Relaxed structures from a DFT study of interstitial N at the intrinsic stacking fault on (111) in Ir (Fm-3m)

They can include metastable forms and reference structures, such as a clean host or a free molecule. Learned potentials proposed many of the starting structures, and made any amorphous part.

A guest at one site (Ir132N), relaxed in r2SCAN:
133
Lattice="8.1569 -4.7094 0 0 9.4187 0 0 0 24.4309" pbc="T T T"
Ir 4.079 -2.355 0
Ir 6.797 -2.355 0
Ir 0 0 0.001
Ir 2.719 0.002 0.003
Ir 5.439 0 0.001
Ir 1.361 2.354 0.003
Ir 4.077 2.354 0.003
Ir 6.798 2.355 0
Ir 0 4.709 0
Ir 2.719 4.71 0.001
Ir 5.438 4.709 0
Ir 1.36 7.064 0
Ir 5.438 -3.14 2.213
Ir 1.36 -0.785 2.214
Ir 4.078 -0.785 2.214
Ir 6.797 -0.785 2.215
Ir 0 1.57 2.214
Ir 2.719 1.57 2.217
Ir 5.438 1.57 2.214
Ir 1.36 3.924 2.214
Ir 4.079 3.924 2.214
Ir 6.798 3.925 2.215
Ir 0 6.279 2.213
Ir 2.719 6.279 2.215
Ir 6.799 -3.923 4.426
Ir 2.719 -1.569 4.427
Ir 5.436 -1.569 4.426
Ir 1.359 0.785 4.429
Ir 4.079 0.785 4.429
Ir 6.796 0.786 4.426
Ir 0.001 3.139 4.427
Ir 2.719 3.14 4.429
Ir 5.437 3.139 4.427
Ir 1.359 5.492 4.426
Ir 4.079 5.492 4.426
Ir 0.002 7.849 4.426
Ir 6.795 -2.353 6.643
Ir 2.719 -0.002 6.646
Ir 5.441 -0.002 6.645
Ir 8.154 0.001 6.643
Ir 1.358 2.356 6.646
Ir 4.08 2.356 6.646
Ir 6.801 2.357 6.643
Ir 2.719 4.712 6.645
Ir 5.441 4.711 6.643
Ir 8.154 4.708 6.645
Ir 1.36 7.06 6.643
Ir 4.078 7.06 6.643
Ir 8.152 -3.137 8.846
Ir 4.079 -0.791 8.846
Ir 5.444 1.572 8.846
Ir 1.355 3.928 8.846
Ir 4.084 3.928 8.846
Ir 1.359 8.628 8.846
Ir 5.438 -3.14 8.853
Ir 6.801 -0.787 8.862
Ir 2.719 1.57 8.855
Ir 6.795 3.923 8.862
Ir 0 6.279 8.853
Ir 2.719 6.283 8.862
Ir 1.299 0.75 11.017
Ir 4.139 0.75 11.017
Ir 2.719 3.209 11.017
Ir 6.788 -3.914 11.073
Ir 2.719 -1.561 11.078
Ir 5.434 -1.583 11.073
Ir 6.807 0.795 11.073
Ir 0.008 3.135 11.078
Ir 5.431 3.135 11.078
Ir 1.346 5.497 11.073
Ir 4.092 5.497 11.073
Ir 0.004 7.835 11.073
Ir 2.719 1.57 13.017
Ir 5.438 -3.14 13.34
Ir 1.36 -0.783 13.322
Ir 4.078 -0.783 13.322
Ir 6.803 -0.788 13.33
Ir 0.002 1.569 13.322
Ir 5.437 1.569 13.322
Ir 1.361 3.923 13.322
Ir 4.077 3.923 13.322
Ir 6.792 3.921 13.33
Ir 0 6.279 13.34
Ir 2.719 6.285 13.33
N 2.719 1.57 14.93
Ir 2.719 -1.567 15.552
Ir 5.46 -1.599 15.558
Ir 1.178 0.68 15.625
Ir 4.261 0.68 15.625
Ir 6.834 0.781 15.558
Ir 0.003 3.138 15.552
Ir 5.436 3.138 15.552
Ir 8.135 3.11 15.558
Ir 2.719 3.35 15.625
Ir 1.345 5.528 15.558
Ir 4.093 5.528 15.558
Ir 6.761 5.49 15.558
Ir 6.803 -2.357 17.781
Ir 4.078 -2.349 17.781
Ir 2.719 -0.001 17.785
Ir 5.463 -0.014 17.816
Ir 1.359 2.355 17.785
Ir 4.08 2.355 17.785
Ir 6.792 2.353 17.781
Ir 0.005 4.706 17.781
Ir 2.719 4.738 17.816
Ir 5.434 4.706 17.781
Ir 8.132 4.695 17.816
Ir 1.361 7.069 17.781
Ir 5.438 -3.14 19.999
Ir 8.154 -3.141 20.005
Ir 4.082 -0.787 20.005
Ir 6.806 -0.79 20.014
Ir 2.719 1.57 19.998
Ir 5.441 1.568 20.005
Ir 1.36 3.928 20.005
Ir 4.079 3.928 20.005
Ir 6.789 3.92 20.014
Ir 0 6.279 19.999
Ir 2.719 6.289 20.014
Ir 1.357 8.632 20.005
Ir 6.798 -3.924 22.217
Ir 2.719 -1.565 22.222
Ir 5.438 -1.57 22.217
Ir 1.361 0.785 22.218
Ir 4.078 0.785 22.218
Ir 6.797 0.785 22.217
Ir 0.005 3.137 22.222
Ir 2.719 3.139 22.218
Ir 5.434 3.137 22.222
Ir 1.36 5.494 22.217
Ir 4.079 5.494 22.217
Ir 0.001 7.849 22.217

A guest at one site (Ir132N), relaxed in r2SCAN:
133
Lattice="8.1569 -4.7094 0 0 9.4187 0 0 0 24.4309" pbc="T T T"
Ir 4.078 -2.354 -0.002
Ir 6.798 -2.355 -0.002
Ir 5.438 0 -0.002
Ir 4.079 2.355 -0.002
Ir 6.798 2.355 -0.002
Ir 0 4.709 -0.002
Ir 2.719 4.709 -0.002
Ir 5.439 4.71 -0.002
Ir 1.36 7.064 -0.002
Ir 5.437 -3.139 2.209
Ir 8.156 -3.139 2.209
Ir 4.078 -0.784 2.208
Ir 6.797 -0.784 2.209
Ir 2.72 1.57 2.209
Ir 5.439 1.57 2.209
Ir 1.36 3.923 2.208
Ir 4.08 3.925 2.209
Ir 6.799 3.925 2.208
Ir 0 6.278 2.209
Ir 2.719 6.278 2.209
Ir 1.36 8.633 2.209
Ir 6.796 -3.924 4.421
Ir 5.433 -1.567 4.415
Ir 8.156 -1.569 4.421
Ir 1.36 0.785 4.42
Ir 4.08 0.786 4.421
Ir 6.798 0.785 4.423
Ir 2.721 3.141 4.421
Ir 5.444 3.143 4.415
Ir 1.36 5.488 4.415
Ir 4.079 5.494 4.423
Ir 0 7.847 4.421
Ir 2.719 7.847 4.421
Ir 4.08 -2.355 6.642
Ir 6.784 -2.347 6.62
Ir 2.723 -0.002 6.634
Ir 5.439 -0.001 6.642
Ir 1.36 2.359 6.634
Ir 4.092 2.362 6.62
Ir 6.796 2.355 6.642
Ir 0.001 4.711 6.642
Ir 2.718 4.711 6.642
Ir 5.437 4.708 6.642
Ir 8.154 4.707 6.634
Ir 1.36 7.048 6.62
Ir 8.117 -3.116 8.799
Ir 2.76 1.593 8.799
Ir 1.36 8.587 8.799
Ir 4.075 -0.783 8.859
Ir 6.798 -0.781 8.853
Ir 5.442 1.567 8.853
Ir 8.153 1.568 8.853
Ir 1.36 3.92 8.859
Ir 4.079 3.929 8.853
Ir 6.802 3.927 8.859
Ir 2.723 6.277 8.853
Ir 5.435 6.277 8.853
Ir 1.36 0.785 10.791
Ir 6.799 -3.924 11.075
Ir 2.719 -1.569 11.075
Ir 5.437 -1.569 11.079
Ir 4.077 0.785 11.075
Ir 6.798 0.785 11.077
Ir 0.001 3.138 11.075
Ir 2.719 3.138 11.075
Ir 5.44 3.14 11.079
Ir 1.36 5.493 11.079
Ir 4.079 5.494 11.077
Ir 0.001 7.85 11.075
N 1.36 0.785 12.682
Ir 4.081 -0.786 13.337
Ir 6.78 -0.754 13.342
Ir 8.139 1.539 13.342
Ir 5.474 1.57 13.342
Ir 1.36 3.928 13.337
Ir 6.795 3.923 13.337
Ir 4.096 3.956 13.342
Ir 2.737 6.248 13.342
Ir 5.402 6.279 13.342
Ir 8.001 -3.049 13.442
Ir 2.875 1.66 13.442
Ir 1.36 8.454 13.442
Ir 2.735 -1.578 15.596
Ir 5.437 -1.569 15.572
Ir 1.36 0.785 15.613
Ir 4.094 0.775 15.596
Ir 6.798 0.785 15.584
Ir 5.44 3.14 15.572
Ir 8.141 3.131 15.596
Ir 0.001 3.158 15.596
Ir 2.719 3.158 15.596
Ir 1.36 5.492 15.572
Ir 4.079 5.494 15.584
Ir 6.782 5.485 15.596
Ir 6.796 -2.354 17.791
Ir 2.724 -0.003 17.787
Ir 5.443 -0.001 17.793
Ir 8.156 0.005 17.793
Ir 1.36 2.36 17.787
Ir 4.08 2.356 17.791
Ir 6.794 2.351 17.793
Ir 2.72 4.714 17.793
Ir 5.434 4.708 17.793
Ir 8.152 4.707 17.787
Ir 1.36 7.062 17.791
Ir 4.082 7.061 17.793
Ir 5.44 -3.141 20.009
Ir 1.36 -0.786 20.004
Ir 4.078 -0.784 20.005
Ir 6.8 -0.786 20.009
Ir -0.001 1.57 20.004
Ir 2.72 1.57 20.004
Ir 5.436 1.568 20.009
Ir 1.36 3.924 20.005
Ir 4.076 3.924 20.009
Ir 6.798 3.925 20.005
Ir 0 6.282 20.009
Ir 2.72 6.282 20.009
Ir 6.798 -3.926 22.218
Ir 2.72 -1.569 22.218
Ir 5.439 -1.57 22.217
Ir 1.36 0.785 22.215
Ir 4.078 0.784 22.218
Ir 6.798 0.785 22.219
Ir 0.001 3.14 22.218
Ir 2.718 3.14 22.218
Ir 5.437 3.139 22.217
Ir 1.36 5.496 22.217
Ir 4.079 5.494 22.219
Ir 0 7.85 22.218
Ir 0.001 0 24.428
Ir 2.719 0 24.428
Ir 1.36 2.354 24.428

A guest at one site (Ir132N), relaxed in r2SCAN:
133
Lattice="8.1569 -4.7094 0 0 9.4187 0 0 0 24.4309" pbc="T T T"
Ir 4.079 -2.355 0.002
Ir 6.8 -2.356 0.004
Ir 0.001 0 0.003
Ir 2.719 0 0.003
Ir 5.439 0 0.002
Ir 1.36 2.354 0.003
Ir 4.076 2.353 0.004
Ir 6.797 2.354 0.002
Ir 0 4.71 0.002
Ir 2.719 4.71 0.002
Ir 5.437 4.709 0.002
Ir 1.36 7.067 0.004
Ir 5.438 -3.14 2.214
Ir 1.36 -0.786 2.215
Ir 4.079 -0.785 2.212
Ir 6.798 -0.785 2.214
Ir -0.001 1.57 2.215
Ir 2.72 1.57 2.215
Ir 5.438 1.569 2.214
Ir 1.36 3.925 2.212
Ir 4.078 3.925 2.214
Ir 6.797 3.924 2.212
Ir 0 6.279 2.214
Ir 2.72 6.279 2.214
Ir 6.8 -3.924 4.424
Ir 2.718 -1.568 4.424
Ir 5.437 -1.569 4.426
Ir 1.36 0.785 4.427
Ir 4.076 0.785 4.424
Ir 6.798 0.785 4.423
Ir 0.001 3.138 4.424
Ir 2.718 3.138 4.424
Ir 5.44 3.14 4.426
Ir 1.36 5.493 4.426
Ir 4.079 5.494 4.423
Ir 0.001 7.851 4.424
Ir 6.798 -2.355 6.642
Ir 2.721 -0.001 6.643
Ir 5.44 0.002 6.637
Ir 8.154 0.001 6.637
Ir 1.36 2.357 6.643
Ir 4.078 2.355 6.642
Ir 6.798 2.352 6.637
Ir 2.722 4.71 6.637
Ir 5.436 4.711 6.637
Ir 8.155 4.708 6.643
Ir 1.36 7.064 6.642
Ir 4.078 7.061 6.637
Ir 8.155 -3.138 8.85
Ir 4.079 -0.785 8.843
Ir 6.796 -0.783 8.847
Ir 2.722 1.571 8.85
Ir 5.441 1.57 8.847
Ir 8.156 1.568 8.847
Ir 1.36 3.925 8.843
Ir 4.08 3.927 8.847
Ir 6.797 3.924 8.843
Ir 2.72 6.277 8.847
Ir 5.435 6.279 8.847
Ir 1.36 8.631 8.85
Ir 8.156 -1.545 11.037
Ir 1.36 0.785 11.033
Ir 4.1 0.773 11.037
Ir 8.136 3.126 11.037
Ir 2.72 3.164 11.037
Ir 6.776 5.483 11.037
Ir 2.74 7.836 11.037
Ir 5.439 -1.57 11.072
Ir 6.798 0.785 11.061
Ir 5.437 3.139 11.072
Ir 1.36 5.495 11.072
Ir 4.079 5.494 11.061
Ir 8.003 -3.05 13.206
Ir 2.874 1.659 13.206
Ir 1.36 8.455 13.206
Ir 4.079 -0.785 13.334
Ir 6.781 -0.755 13.337
Ir 8.139 1.541 13.337
Ir 5.472 1.569 13.337
Ir 1.36 3.925 13.334
Ir 6.797 3.924 13.334
Ir 4.095 3.954 13.337
Ir 2.737 6.25 13.337
Ir 5.404 6.278 13.337
N 1.36 0.785 13.976
Ir 6.8 -3.924 15.565
Ir 2.718 -1.568 15.565
Ir 5.436 -1.569 15.558
Ir 4.077 0.785 15.565
Ir 6.798 0.785 15.567
Ir 0.001 3.138 15.565
Ir 2.718 3.138 15.565
Ir 5.44 3.141 15.558
Ir 1.36 5.492 15.558
Ir 4.079 5.494 15.567
Ir 0.001 7.851 15.565
Ir 1.36 0.785 15.852
Ir 6.798 -2.355 17.775
Ir 2.763 -0.025 17.838
Ir 5.443 0 17.784
Ir 8.154 0.004 17.784
Ir 1.36 2.405 17.838
Ir 4.078 2.354 17.775
Ir 6.795 2.35 17.784
Ir 2.722 4.714 17.784
Ir 5.433 4.71 17.784
Ir 8.114 4.684 17.838
Ir 1.36 7.065 17.775
Ir 4.081 7.059 17.784
Ir 5.436 -3.137 20.003
Ir 8.154 -3.138 20.013
Ir 4.088 -0.79 20.025
Ir 6.794 -0.785 20.003
Ir 2.722 1.572 20.013
Ir 5.44 1.573 20.003
Ir 1.36 3.935 20.025
Ir 4.082 3.925 20.003
Ir 6.788 3.919 20.025
Ir 0.002 6.276 20.003
Ir 2.718 6.276 20.003
Ir 1.36 8.63 20.013
Ir 2.721 -1.572 22.22
Ir 5.444 -1.573 22.228
Ir 1.36 0.785 22.221
Ir 4.081 0.784 22.22
Ir 6.798 0.785 22.219
Ir 0 3.142 22.22
Ir 2.72 3.142 22.22
Ir 5.432 3.136 22.228
Ir 8.155 3.138 22.22
Ir 1.36 5.501 22.228
Ir 4.079 5.494 22.219
Ir 6.795 5.493 22.22

A guest at one site (Ir132N), relaxed in r2SCAN:
133
Lattice="8.1569 -4.7094 0 0 9.4187 0 0 0 24.4309" pbc="T T T"
Ir 4.084 -2.358 0.01
Ir 6.798 -2.353 0.003
Ir 0 0 0.003
Ir 2.72 -0.001 0.003
Ir 5.438 0 0.003
Ir 1.359 2.356 0.003
Ir 4.073 2.352 0.01
Ir 6.797 2.355 0.003
Ir 0 4.716 0.01
Ir 2.719 4.71 0.003
Ir 5.438 4.708 0.003
Ir 1.361 7.064 0.003
Ir 5.44 -3.14 2.219
Ir 1.361 -0.785 2.217
Ir 4.08 -0.785 2.219
Ir 6.798 -0.784 2.219
Ir 0 1.571 2.217
Ir 2.718 1.569 2.219
Ir 5.438 1.569 2.219
Ir 1.36 3.925 2.219
Ir 4.078 3.925 2.219
Ir 6.797 3.924 2.217
Ir 0 6.282 2.219
Ir 2.72 6.279 2.219
Ir 6.798 -3.924 4.431
Ir 2.719 -1.569 4.431
Ir 5.439 -1.569 4.432
Ir 1.36 0.785 4.431
Ir 4.079 0.784 4.432
Ir 6.797 0.786 4.432
Ir 0 3.139 4.431
Ir 2.719 3.14 4.432
Ir 5.439 3.14 4.431
Ir 1.361 5.495 4.432
Ir 4.079 5.494 4.432
Ir 0 7.849 4.431
Ir 4.079 -2.355 6.648
Ir 6.798 -2.355 6.649
Ir 2.719 0 6.649
Ir 5.438 0 6.649
Ir 1.36 2.355 6.649
Ir 4.079 2.355 6.648
Ir 6.798 2.355 6.649
Ir 0 4.71 6.648
Ir 2.719 4.71 6.649
Ir 5.439 4.71 6.649
Ir 1.36 7.064 6.649
Ir 0 0 6.652
Ir 5.439 -3.14 8.856
Ir 1.361 -0.785 8.86
Ir 4.077 -0.785 8.857
Ir 6.799 -0.786 8.857
Ir 0 1.571 8.86
Ir 2.719 1.57 8.856
Ir 5.439 1.571 8.857
Ir 1.359 3.923 8.857
Ir 4.08 3.924 8.857
Ir 6.797 3.924 8.86
Ir 0 6.28 8.856
Ir 2.719 6.281 8.857
Ir 6.797 -3.924 11.07
Ir 2.714 -1.566 11.069
Ir 5.436 -1.564 11.06
Ir 1.36 0.785 11.07
Ir 4.085 0.784 11.06
Ir 6.794 0.78 11.06
Ir 0 3.134 11.069
Ir 2.722 3.146 11.06
Ir 5.444 3.143 11.069
Ir 1.364 5.489 11.06
Ir 4.072 5.494 11.06
Ir 0 7.849 11.07
Ir 5.405 -3.12 13.275
Ir 1.365 -0.788 13.306
Ir 4.076 -0.778 13.314
Ir 6.793 -0.791 13.314
Ir 0 1.576 13.306
Ir 2.753 1.589 13.275
Ir 5.446 1.569 13.314
Ir 1.364 3.919 13.314
Ir 4.082 3.931 13.314
Ir 6.793 3.922 13.306
Ir 0 6.241 13.275
Ir 2.712 6.278 13.314
Ir 6.61 -3.816 15.453
Ir 2.722 -1.571 15.539
Ir 5.415 -1.539 15.543
Ir 6.783 0.749 15.543
Ir 4.117 0.791 15.543
Ir 1.547 0.893 15.453
Ir 0 3.143 15.539
Ir 5.435 3.138 15.539
Ir 2.743 3.17 15.543
Ir 1.374 5.459 15.543
Ir 4.041 5.5 15.543
Ir 0 7.633 15.453
N 0 0 16.122
Ir 4.074 -2.352 17.767
Ir 6.794 -2.35 17.771
Ir 2.725 0.001 17.771
Ir 5.438 0 17.764
Ir 6.795 2.35 17.771
Ir 1.363 2.36 17.771
Ir 4.084 2.358 17.767
Ir 0 4.704 17.767
Ir 2.719 4.71 17.764
Ir 5.433 4.71 17.771
Ir 1.362 7.059 17.771
Ir 0 0 18.02
Ir 5.436 -3.138 19.994
Ir 1.391 -0.802 20.038
Ir 4.082 -0.783 19.999
Ir 6.795 -0.783 19.999
Ir 0 1.605 20.038
Ir 2.722 1.572 19.994
Ir 5.439 1.567 19.999
Ir 1.363 3.926 19.999
Ir 4.076 3.927 19.999
Ir 6.767 3.907 20.038
Ir 0 6.276 19.994
Ir 2.719 6.276 19.999
Ir 6.795 -3.923 22.223
Ir 2.727 -1.574 22.232
Ir 5.436 -1.569 22.216
Ir 1.363 0.787 22.223
Ir 4.081 0.787 22.216
Ir 6.798 0.783 22.216
Ir 0 3.149 22.232
Ir 2.722 3.141 22.216
Ir 5.43 3.135 22.232
Ir 1.359 5.492 22.216
Ir 4.077 5.496 22.216
Ir 0 7.846 22.223

A guest at one site (Ir132N), relaxed in r2SCAN:
133
Lattice="8.1569 -4.7094 0 0 9.4187 0 0 0 24.4309" pbc="T T T"
Ir 4.079 -2.35 0.009
Ir 6.801 -2.357 0.009
Ir 2.719 -0.002 0.013
Ir 5.46 -0.012 0.044
Ir 1.358 2.356 0.013
Ir 4.081 2.356 0.013
Ir 6.794 2.353 0.009
Ir 0.004 4.708 0.009
Ir 2.719 4.735 0.044
Ir 5.434 4.708 0.009
Ir 8.136 4.697 0.044
Ir 1.359 7.069 0.009
Ir 5.438 -3.139 2.225
Ir 8.154 -3.141 2.231
Ir 4.082 -0.786 2.231
Ir 6.808 -0.791 2.24
Ir 2.719 1.57 2.222
Ir 5.442 1.568 2.231
Ir 1.36 3.929 2.231
Ir 4.078 3.929 2.231
Ir 6.787 3.919 2.24
Ir 0 6.28 2.225
Ir 2.719 6.292 2.24
Ir 1.356 8.632 2.231
Ir 6.798 -3.923 4.443
Ir 2.719 -1.562 4.45
Ir 5.437 -1.569 4.443
Ir 1.361 0.786 4.444
Ir 4.077 0.786 4.444
Ir 6.797 0.786 4.443
Ir 0.007 3.136 4.45
Ir 2.719 3.139 4.444
Ir 5.432 3.136 4.45
Ir 1.359 5.494 4.443
Ir 4.079 5.494 4.443
Ir 0.001 7.849 4.443
Ir 4.079 -2.354 6.662
Ir 6.798 -2.355 6.662
Ir 0 0 6.662
Ir 2.719 0.001 6.663
Ir 5.439 0 6.662
Ir 1.361 2.355 6.663
Ir 4.078 2.355 6.663
Ir 6.797 2.355 6.662
Ir 0.001 4.71 6.662
Ir 2.719 4.71 6.662
Ir 5.438 4.71 6.662
Ir 1.359 7.065 6.662
Ir 5.438 -3.139 8.871
Ir 1.36 -0.784 8.872
Ir 4.079 -0.784 8.872
Ir 6.797 -0.784 8.871
Ir 0.001 1.57 8.872
Ir 2.719 1.57 8.875
Ir 5.438 1.57 8.872
Ir 1.36 3.925 8.872
Ir 4.078 3.925 8.872
Ir 6.798 3.925 8.871
Ir 0 6.28 8.871
Ir 2.719 6.279 8.871
Ir 6.798 -3.922 11.078
Ir 2.719 -1.57 11.076
Ir 5.436 -1.57 11.078
Ir 1.359 0.785 11.081
Ir 4.079 0.785 11.081
Ir 6.797 0.787 11.078
Ir 0 3.14 11.076
Ir 2.719 3.141 11.081
Ir 5.439 3.14 11.076
Ir 1.358 5.493 11.078
Ir 4.08 5.493 11.078
Ir 0.002 7.849 11.078
Ir 5.438 -3.139 13.321
Ir 8.154 -3.137 13.318
Ir 4.078 -0.788 13.318
Ir 6.792 -0.781 13.309
Ir 2.719 1.57 13.319
Ir 5.441 1.573 13.318
Ir 1.356 3.926 13.318
Ir 4.082 3.926 13.318
Ir 6.804 3.928 13.309
Ir 0 6.28 13.321
Ir 2.719 6.273 13.309
Ir 1.361 8.631 13.318
Ir 5.441 -1.569 15.53
Ir 8.149 -1.565 15.513
Ir 1.357 0.784 15.521
Ir 4.081 0.784 15.521
Ir 6.798 0.783 15.53
Ir 2.719 3.143 15.521
Ir 5.446 3.144 15.513
Ir 8.155 3.14 15.53
Ir 1.361 5.497 15.53
Ir 4.077 5.497 15.53
Ir 6.797 5.492 15.53
Ir 2.719 7.84 15.513
Ir 4.083 -2.356 17.742
Ir 6.794 -2.357 17.742
Ir 2.719 -0.035 17.702
Ir 5.44 -0.001 17.747
Ir 1.329 2.373 17.702
Ir 4.11 2.373 17.702
Ir 6.801 2.352 17.742
Ir 0.001 4.714 17.742
Ir 2.719 4.712 17.747
Ir 5.438 4.714 17.742
Ir 8.155 4.709 17.747
Ir 1.356 7.063 17.742
Ir 2.719 1.57 19.725
Ir 5.438 -3.139 19.982
Ir 8.151 -3.14 19.969
Ir 4.083 -0.789 19.969
Ir 6.802 -0.787 19.975
Ir 5.444 1.569 19.969
Ir 1.358 3.93 19.969
Ir 4.08 3.93 19.969
Ir 6.793 3.922 19.975
Ir 0 6.28 19.982
Ir 2.719 6.285 19.975
Ir 1.356 8.63 19.969
N 2.719 1.57 21.627
Ir 5.459 -1.602 22.206
Ir 8.155 -1.568 22.206
Ir 6.836 0.783 22.206
Ir 5.441 3.141 22.206
Ir 8.136 3.108 22.206
Ir 1.342 5.529 22.206
Ir 4.096 5.529 22.206
Ir 6.759 5.492 22.206
Ir 2.719 7.847 22.206
Ir 1.171 0.676 22.287
Ir 4.268 0.676 22.287
Ir 2.719 3.358 22.287
